Relaxed structures: LaZr2Si

Superlattices of LaZr2Si and LaSc2Si were built with (001) interfaces. Each has n planes of Zr and then n of Sc, and n was varied. Indices refer to the conventional cell of the ordered crystal (Cmcm). Each stands free: its atoms and lattice relaxed, so the two kinds of layer share one in-plane lattice. The two pure crystals are given unstrained, in the same structure.

LaZrScSi (Amm2), 1 + 1 superlattice, relaxed in PBEsol:
{"group": "Amm2", "cell": {"a": 4.332, "b": 4.332, "c": 20.24}, "sites": [["La", "2a", 0, 0, 0.8055], ["La", "2b", 0.5, 0, 0.1945], ["Sc", "2b", 0.5, 0, 0.5603], ["Sc", "2b", 0.5, 0, 0.9417], ["Si", "2a", 0, 0, 0.6494], ["Si", "2b", 0.5, 0, 0.3511], ["Zr", "2a", 0, 0, 0.0538], ["Zr", "2a", 0, 0, 0.4438]]}

LaZrScSi (C2/m), 2 + 2 superlattice, relaxed in PBEsol:
{"group": "C2/m", "cell": {"a": 20.63, "b": 4.278, "c": 8.628, "beta": 90.34}, "sites": [["La", "4i", 0.1951, 0, 0.6255], ["La", "4i", 0.196, 0, 0.1269], ["Sc", "4i", 0.0587, 0, 0.3717], ["Sc", "4i", 0.0647, 0.5, 0.6312], ["Si", "4i", 0.1486, 0.5, 0.3736], ["Si", "4i", 0.1505, 0.5, 0.8792], ["Zr", "4i", 0.057, 0, 0.8761], ["Zr", "4i", 0.0574, 0.5, 0.1218]]}

LaSc2Si (Cmcm), relaxed in PBEsol:
{"group": "Cmcm", "cell": {"a": 4.259, "b": 20.777, "c": 4.37}, "sites": [["La", "4c", 0, 0.1951, 0.25], ["Sc", "4c", 0, 0.0572, 0.75], ["Sc", "4c", 0, 0.4346, 0.75], ["Si", "4c", 0, 0.3503, 0.25]]}
